Relaxed structures: Fm-3m Ir2P(110) on Fd-3m MgAl2O4(110)

2 cells of Ir2P(110) on 1 of MgAl2O4(110), with [001] along [1-10]; the film is strained by +3.1% and +3.1% in the plane and −2.9% along its normal. The learned potential PET-MAD placed the film on the substrate, for up to three pairs of terminations. DFT then relaxed up to 6 Å on each side of the interface, with the rest of the substrate held and the rest of the film rigid, and the same atoms of each slab alone.

The interface (28 Al, 24 Ir, 14 Mg, 56 O and 12 P atoms), relaxed in r2SCAN+rVV10:
134
Lattice="5.7005 0 0 0 8.0617 0 0 0 44.8" pbc="T T F"
O 3.697 4.549 6.934
O 2.929 1.198 7.14
Al 3.006 3.001 7.268
Mg 2.95 5.984 8.133
O 1.476 2.97 8.197
Mg 5.477 4.125 8.186
O 1.402 7.169 8.343
Al 1.571 0.89 8.414
O 4.378 7.204 8.45
Al 4.166 0.88 8.555
O 4.21 2.736 8.599
O 0.067 0.906 9.474
Al 0.059 6.991 9.626
O 2.78 1.151 9.757
Al 2.868 3.035 9.901
O 2.862 4.902 9.882
O 0.004 5.119 9.855
Mg 0.008 1.99 11.138
O 1.563 3.14 11.196
O 4.139 3.13 11.248
Al 1.419 5.048 11.162
Al 4.286 5.063 11.176
O 1.259 6.923 11.167
O 4.456 6.942 11.187
Mg 2.849 7.974 11.241
O 2.85 4.93 12.45
O 0 5.147 12.45
Al 2.85 3.023 12.603
Al 0 7.054 12.603
O 0 0.899 12.756
O 2.85 1.116 12.756
Al 1.425 1.008 14.028
Al 4.275 1.008 14.028
O 1.578 2.915 14.028
O 4.122 2.915 14.028
Mg 0 4.031 14.028
Mg 2.85 6.046 14.028
O 1.272 7.162 14.028
O 4.429 7.162 14.028
O 0 0.899 15.3
O 2.85 1.116 15.3
Al 2.85 3.023 15.453
Al 0 7.054 15.453
O 2.85 4.93 15.607
O 0 5.147 15.607
Mg 2.85 0 16.878
Mg 0 2.015 16.878
O 1.578 3.131 16.878
O 4.122 3.131 16.878
Al 1.425 5.039 16.878
Al 4.275 5.039 16.878
O 1.272 6.946 16.878
O 4.429 6.946 16.878
O 2.85 4.93 18.15
O 0 5.147 18.15
Al 2.85 3.023 18.303
Al 0 7.054 18.303
O 0 0.899 18.457
O 2.85 1.116 18.457
Al 1.425 1.008 19.729
Al 4.275 1.008 19.729
O 1.578 2.915 19.729
O 4.122 2.915 19.729
Mg 0 4.031 19.729
Mg 2.85 6.046 19.729
O 1.272 7.162 19.729
O 4.429 7.162 19.729
O 0 0.899 21
O 2.85 1.116 21
Al 2.85 3.023 21.154
Al 0 7.054 21.154
O 2.85 4.93 21.307
O 0 5.147 21.307
O 4.133 3.142 22.549
Mg 2.854 7.986 22.525
Mg 0.001 2.016 22.59
O 1.576 3.135 22.555
Al 4.283 5.046 22.593
Al 1.42 5.052 22.587
O 1.251 6.938 22.577
O 4.448 6.929 22.579
Al 2.862 3.037 23.917
O 2.844 4.92 23.872
O 0.005 5.117 23.902
O 2.895 1.141 24.025
Al 5.683 7 24.108
O 5.686 0.941 24.235
Al 1.534 0.915 25.255
Al 4.201 0.927 25.273
O 1.554 2.727 25.326
O 1.331 7.25 25.323
O 4.323 7.205 25.341
O 4.162 2.95 25.362
Mg 2.783 6.058 25.525
Mg 0.143 4.083 25.573
Al 2.848 3.096 26.627
O 1.827 4.738 26.636
O 2.952 1.169 26.672
Ir 3.2 0.034 28.431
Ir 0.387 0.189 28.521
P 5.553 2.37 28.467
Ir 1.385 4.09 28.513
Ir 4.231 4.168 28.528
P 4.776 6.404 28.455
Ir 3.912 2.025 30.298
Ir 0.638 6.091 30.304
P 2.041 7.979 30.333
Ir 1.062 2.064 30.414
P 2.531 3.921 30.42
Ir 3.468 6.093 30.357
Ir 3.66 0.054 32.221
Ir 0.974 4.106 32.237
Ir 0.798 0.045 32.278
P 5.182 2.048 32.257
Ir 3.856 4.083 32.271
P 5.105 6.113 32.256
P 2.299 0.045 34.138
P 2.299 4.076 34.138
Ir 0.881 2.058 34.157
Ir 3.718 2.058 34.157
Ir 0.881 6.089 34.157
Ir 3.718 6.089 34.157
Ir 0.862 0.042 36.028
Ir 3.729 0.041 36.028
Ir 0.862 4.072 36.028
Ir 3.729 4.071 36.028
P 5.149 2.057 36.079
P 5.149 6.088 36.079
P 2.298 0.055 37.901
Ir 0.878 2.06 37.88
Ir 3.729 2.059 37.883
P 2.298 4.086 37.901
Ir 0.878 6.091 37.88
Ir 3.729 6.09 37.883

The strained slab of Fm-3m Ir2P(110) alone (24 Ir and 12 P atoms), relaxed in r2SCAN+rVV10:
36
Lattice="5.7005 0 0 0 8.0617 0 0 0 22.4" pbc="T T F"
Ir 0.859 0.051 6.528
Ir 3.745 0.051 6.528
P 5.152 2.065 6.472
Ir 0.861 4.081 6.529
Ir 3.748 4.081 6.527
P 5.152 6.096 6.472
P 2.301 0.051 8.342
P 2.303 4.082 8.343
Ir 0.877 2.066 8.365
Ir 3.726 2.066 8.365
Ir 0.876 6.097 8.365
Ir 3.725 6.097 8.365
Ir 0.875 0.051 10.245
Ir 3.729 0.051 10.244
Ir 0.876 4.081 10.244
Ir 3.729 4.082 10.245
P 5.152 2.066 10.254
P 5.152 6.097 10.254
P 2.302 0.054 12.13
Ir 0.883 2.066 12.15
Ir 3.721 2.066 12.149
P 2.302 4.085 12.13
Ir 0.883 6.097 12.15
Ir 3.721 6.097 12.149
Ir 0.864 0.05 14.02
Ir 3.732 0.049 14.02
Ir 0.864 4.081 14.02
Ir 3.732 4.08 14.02
P 5.152 2.065 14.072
P 5.152 6.096 14.072
P 2.3 0.064 15.893
Ir 0.881 2.068 15.872
Ir 3.731 2.067 15.875
P 2.3 4.094 15.893
Ir 0.881 6.099 15.872
Ir 3.731 6.098 15.875
